Relaxed structures: P63/m LaBr3(10-11) on F-43m GaAs(110)

2 cells of LaBr3(10-11) on 6 of GaAs(110), with [1-210] along [1-10]; the film is strained by +2.7% and +0.2% in the plane and −0.6% along its normal. The learned potential PET-MAD placed the film on the substrate, for up to three pairs of terminations. DFT then relaxed up to 6 Å on each side of the interface, with the rest of the substrate held and the rest of the film rigid, and the same atoms of each slab alone.

The interface (72 As, 60 Br, 72 Ga and 20 La atoms), relaxed in r2SCAN+rVV10:
224
Lattice="7.9899 0 0 0 16.9491 0 0 0 56" pbc="T T F"
As 3.987 1.229 6.85
As 7.982 1.229 6.85
As 3.987 6.878 6.85
As 7.982 6.878 6.85
As 3.987 12.528 6.85
As 7.982 12.528 6.85
Ga 1.99 2.421 7.519
Ga 5.985 2.421 7.519
Ga 1.99 8.071 7.519
Ga 5.985 8.071 7.519
Ga 1.99 13.72 7.519
Ga 5.985 13.72 7.519
Ga 3.994 0.015 9.003
Ga 7.989 0.015 9.003
Ga 3.994 5.665 9.003
Ga 7.989 5.665 9.003
Ga 3.994 11.314 9.003
Ga 7.989 11.314 9.003
As 1.995 4.246 9.103
As 5.99 4.246 9.103
As 1.995 9.896 9.103
As 5.99 9.896 9.103
As 1.995 15.546 9.103
As 5.99 15.546 9.103
As 3.994 1.387 11.069
As 7.989 1.387 11.069
Ga 1.997 2.811 11.101
Ga 5.992 2.811 11.101
As 3.994 7.037 11.069
As 7.989 7.037 11.069
Ga 1.997 8.46 11.101
Ga 5.992 8.46 11.101
As 3.994 12.687 11.069
As 7.989 12.687 11.069
Ga 1.997 14.11 11.101
Ga 5.992 14.11 11.101
Ga 0 0 13.082
Ga 3.995 0 13.082
As 1.998 4.237 13.082
As 5.992 4.237 13.082
Ga 0 5.65 13.082
Ga 3.995 5.65 13.082
As 1.998 9.887 13.082
As 5.992 9.887 13.082
Ga 0 11.299 13.082
Ga 3.995 11.299 13.082
As 1.998 15.537 13.082
As 5.992 15.537 13.082
As 0 1.412 15.08
As 3.995 1.412 15.08
Ga 1.998 2.825 15.08
Ga 5.992 2.825 15.08
As 0 7.062 15.08
As 3.995 7.062 15.08
Ga 1.998 8.475 15.08
Ga 5.992 8.475 15.08
As 0 12.712 15.08
As 3.995 12.712 15.08
Ga 1.998 14.124 15.08
Ga 5.992 14.124 15.08
Ga 0 0 17.078
Ga 3.995 0 17.078
As 1.998 4.237 17.078
As 5.992 4.237 17.078
Ga 0 5.65 17.078
Ga 3.995 5.65 17.078
As 1.998 9.887 17.078
As 5.992 9.887 17.078
Ga 0 11.299 17.078
Ga 3.995 11.299 17.078
As 1.998 15.537 17.078
As 5.992 15.537 17.078
As 0 1.412 19.075
As 3.995 1.412 19.075
Ga 1.998 2.825 19.075
Ga 5.992 2.825 19.075
As 0 7.062 19.075
As 3.995 7.062 19.075
Ga 1.998 8.475 19.075
Ga 5.992 8.475 19.075
As 0 12.712 19.075
As 3.995 12.712 19.075
Ga 1.998 14.124 19.075
Ga 5.992 14.124 19.075
Ga 0 0 21.072
Ga 3.995 0 21.072
As 1.998 4.237 21.072
As 5.992 4.237 21.072
Ga 0 5.65 21.072
Ga 3.995 5.65 21.072
As 1.998 9.887 21.072
As 5.992 9.887 21.072
Ga 0 11.299 21.072
Ga 3.995 11.299 21.072
As 1.998 15.537 21.072
As 5.992 15.537 21.072
As 0 1.412 23.07
As 3.995 1.412 23.07
Ga 1.998 2.825 23.07
Ga 5.992 2.825 23.07
As 0 7.062 23.07
As 3.995 7.062 23.07
Ga 1.998 8.475 23.07
Ga 5.992 8.475 23.07
As 0 12.712 23.07
As 3.995 12.712 23.07
Ga 1.998 14.124 23.07
Ga 5.992 14.124 23.07
Ga 0.008 5.626 25.04
Ga 3.993 5.64 25.033
Ga 0.005 11.29 25.038
Ga 3.977 16.932 25.035
As 2 4.215 25.108
As 5.991 4.236 25.055
As 1.998 9.87 25.083
As 6.003 9.867 25.099
Ga 4.001 11.294 25.085
As 2 15.506 25.092
As 5.983 15.524 25.113
Ga 0.005 16.938 25.06
As 7.948 1.444 27.041
As 3.98 1.471 27.008
As 0.034 7.016 27.047
As 4 7.101 26.977
As 0.008 12.743 27
Ga 5.97 2.88 27.093
Ga 6.054 8.432 27.117
Ga 1.989 8.511 27.145
As 4.014 12.662 27.145
Ga 2.03 14.119 27.14
Ga 1.961 2.845 27.177
Ga 5.985 14.119 27.161
Ga 3.949 16.639 28.593
Ga 4.047 5.42 28.688
Ga 7.883 5.295 28.751
Ga 4.027 10.854 28.829
Ga 0.062 11.103 28.763
Ga 0.01 16.76 28.824
As 6.136 9.673 29.213
As 1.991 15.437 29.226
As 5.913 3.984 29.254
As 2.014 4.18 29.339
As 1.947 9.684 29.262
As 5.948 15.464 29.259
Br 4.024 7.281 30.694
Br 0.104 12.797 30.667
Br 0.188 1.296 30.93
Br 7.281 6.246 31.488
Br 4.364 11.459 31.453
La 5.82 13.971 32.123
La 2.095 5.642 32.164
Br 2.881 14.343 32.328
La 6.06 8.919 32.526
Br 5.195 0.047 32.826
La 2.126 0.135 32.794
Br 1.313 8.595 32.91
Br 3.202 3.025 33.387
Br 7.249 11.513 33.684
Br 0.045 15.135 33.957
Br 4.262 6.636 34.093
Br 0.01 1.755 34.488
Br 3.999 10.191 34.533
Br 0.816 5.354 34.892
Br 4.837 13.836 35.053
Br 6.959 8.415 35.56
Br 2.935 16.877 35.698
La 2.088 8.077 35.839
La 6.079 16.529 35.849
La 2.094 2.828 36.459
La 6.089 11.302 36.459
Br 5.235 2.46 36.666
Br 1.24 10.935 36.666
Br 3.354 5.549 37.412
Br 7.349 14.024 37.412
Br 0.208 0.67 37.854
Br 4.203 9.144 37.854
Br 7.977 4.256 38.211
Br 3.982 12.73 38.211
Br 0.837 7.85 38.651
Br 4.832 16.325 38.651
Br 2.948 2.466 39.401
Br 6.943 10.94 39.401
La 6.088 2.096 39.606
La 2.093 10.571 39.606
La 2.094 5.366 40.216
La 6.089 13.841 40.216
Br 5.235 4.999 40.422
Br 1.24 13.473 40.422
Br 3.354 8.087 41.168
Br 7.349 16.562 41.168
Br 0.208 3.208 41.61
Br 4.203 11.683 41.61
Br 7.977 6.794 41.967
Br 3.982 15.269 41.967
Br 4.832 1.914 42.407
Br 0.837 10.389 42.407
Br 2.948 5.004 43.157
Br 6.943 13.479 43.157
La 6.088 4.635 43.362
La 2.093 13.109 43.362
La 2.096 7.871 43.958
La 6.091 16.346 43.958
Br 5.249 7.52 44.182
Br 1.254 15.995 44.182
Br 7.405 2.11 44.887
Br 3.41 10.584 44.887
Br 0.164 5.724 45.433
Br 4.159 14.198 45.433
Br 3.944 0.861 45.653
Br 7.939 9.336 45.653
Br 4.783 4.398 46.09
Br 0.788 12.873 46.09
Br 2.972 7.472 46.88
Br 6.966 15.946 46.88
La 6.119 7.283 47.156
La 2.123 15.757 47.156
La 6.111 2.015 47.577
La 2.116 10.49 47.577
Br 0.901 1.398 48.444
Br 4.896 9.873 48.444
Br 6.596 4.836 48.953
Br 2.601 13.311 48.953
Br 4.249 0.201 49.092
Br 0.254 8.675 49.092

The strained slab of P63/m LaBr3(10-11) alone (60 Br and 20 La atoms), relaxed in r2SCAN+rVV10:
80
Lattice="7.9899 0 0 0 16.9491 0 0 0 32" pbc="T T F"
Br 7.234 14.862 6.548
Br 3.896 7.187 7.128
Br 1.554 2.633 7.319
Br 5.297 10.918 7.302
Br 7.238 6.009 7.862
Br 2.941 14.659 7.881
La 5.742 13.734 8.542
La 2.051 5.478 8.63
La 6.03 8.629 9.082
La 2.201 0.338 9.173
Br 5.217 0.03 9.269
Br 1.204 8.489 9.318
Br 3.454 3.127 10.148
Br 7.33 11.54 10.087
Br 0.129 15.184 10.3
Br 4.221 6.613 10.584
Br 0.031 1.819 10.8
Br 3.995 10.234 10.808
Br 0.776 5.384 11.337
Br 4.729 13.875 11.39
Br 6.921 8.432 12.052
Br 2.933 16.911 12.066
La 2.08 8.11 12.247
La 6.114 16.562 12.207
La 2.094 2.864 12.855
La 6.089 11.339 12.855
Br 5.234 2.497 13.061
Br 1.239 10.971 13.061
Br 3.354 5.586 13.807
Br 7.349 14.06 13.807
Br 0.208 0.706 14.249
Br 4.203 9.181 14.249
Br 7.977 4.292 14.606
Br 3.982 12.767 14.606
Br 0.837 7.887 15.046
Br 4.832 16.361 15.046
Br 2.948 2.502 15.796
Br 6.943 10.977 15.796
La 6.088 2.133 16.001
La 2.093 10.607 16.001
La 2.094 5.403 16.611
La 6.089 13.877 16.611
Br 5.234 5.035 16.817
Br 1.239 13.51 16.817
Br 3.354 8.124 17.564
Br 7.349 16.598 17.564
Br 0.208 3.245 18.005
Br 4.203 11.719 18.005
Br 7.977 6.83 18.362
Br 3.982 15.305 18.362
Br 4.832 1.951 18.803
Br 0.837 10.425 18.803
Br 2.948 5.041 19.552
Br 6.943 13.515 19.552
La 6.088 4.671 19.757
La 2.093 13.146 19.757
La 2.096 7.908 20.353
La 6.091 16.382 20.353
Br 5.249 7.557 20.577
Br 1.254 16.031 20.577
Br 7.405 2.146 21.282
Br 3.41 10.621 21.282
Br 0.163 5.76 21.828
Br 4.158 14.235 21.828
Br 3.944 0.898 22.048
Br 7.939 9.372 22.048
Br 4.783 4.435 22.485
Br 0.788 12.909 22.485
Br 2.971 7.508 23.275
Br 6.966 15.983 23.275
La 6.118 7.319 23.551
La 2.123 15.794 23.551
La 6.111 2.051 23.972
La 2.116 10.526 23.972
Br 0.9 1.435 24.839
Br 4.895 9.909 24.839
Br 6.596 4.873 25.348
Br 2.601 13.347 25.348
Br 4.248 0.237 25.487
Br 0.254 8.712 25.487
